Relaxed crystal structures

LiMgAuSn (F-43m), relaxed in PBE:
{"group": "F-43m", "cell": {"a": 6.703}, "sites": [["Li", "4a", 0, 0, 0], ["Mg", "4c", 0.25, 0.25, 0.25], ["Au", "4b", 0.5, 0.5, 0.5], ["Sn", "4d", 0.75, 0.75, 0.75]]}

MgAuSn (F-43m), relaxed in PBE:
{"group": "F-43m", "cell": {"a": 6.514}, "sites": [["Mg", "4c", 0.25, 0.25, 0.25], ["Au", "4b", 0.5, 0.5, 0.5], ["Sn", "4d", 0.75, 0.75, 0.75]]}

Mg3Sn (Pm-3m), relaxed in PBE:
{"group": "Pm-3m", "cell": {"a": 4.493}, "sites": [["Sn", "1a", 0, 0, 0], ["Mg", "3c", 0, 0.5, 0.5]]}

MgSn3 (Pm-3m), relaxed in PBE:
{"group": "Pm-3m", "cell": {"a": 4.715}, "sites": [["Mg", "1a", 0, 0, 0], ["Sn", "3c", 0, 0.5, 0.5]]}

MgSn7 (Fm-3m), relaxed in PBE:
{"group": "Fm-3m", "cell": {"a": 9.551}, "sites": [["Mg", "4a", 0, 0, 0], ["Sn", "4b", 0.5, 0.5, 0.5], ["Sn", "24d", 0, 0.25, 0.25]]}

MgSn7 (I4/mmm), relaxed in PBE:
{"group": "I4/mmm", "cell": {"a": 6.961, "c": 8.969}, "sites": [["Mg", "2a", 0, 0, 0], ["Sn", "2b", 0, 0, 0.5], ["Sn", "4c", 0, 0.5, 0], ["Sn", "8f", 0.25, 0.25, 0.25]]}

MgAu3 (I4/mmm), relaxed in PBE:
{"group": "I4/mmm", "cell": {"a": 4.145, "c": 16.538}, "sites": [["Mg", "4e", 0, 0, 0.1274], ["Au", "4c", 0, 0.5, 0], ["Au", "4d", 0, 0.5, 0.25], ["Au", "4e", 0, 0, 0.377]]}

MgSn2 (Immm), relaxed in PBE:
{"group": "Immm", "cell": {"a": 3.467, "b": 10.313, "c": 4.287}, "sites": [["Mg", "2a", 0, 0, 0], ["Sn", "4g", 0, 0.3385, 0]]}

Mg3Sn13 (Im-3m), relaxed in PBE:
{"group": "Im-3m", "cell": {"a": 9.496}, "sites": [["Mg", "6b", 0, 0.5, 0.5], ["Sn", "2a", 0, 0, 0], ["Sn", "24h", 0, 0.253, 0.253]]}

Mg3Au (P63/mmc), relaxed in PBE:
{"group": "P6_3/mmc", "cell": {"a": 4.717, "c": 8.521}, "sites": [["Au", "2c", "1/3", "2/3", 0.25], ["Mg", "2b", 0, 0, 0.25], ["Mg", "4f", "1/3", "2/3", 0.5768]]}
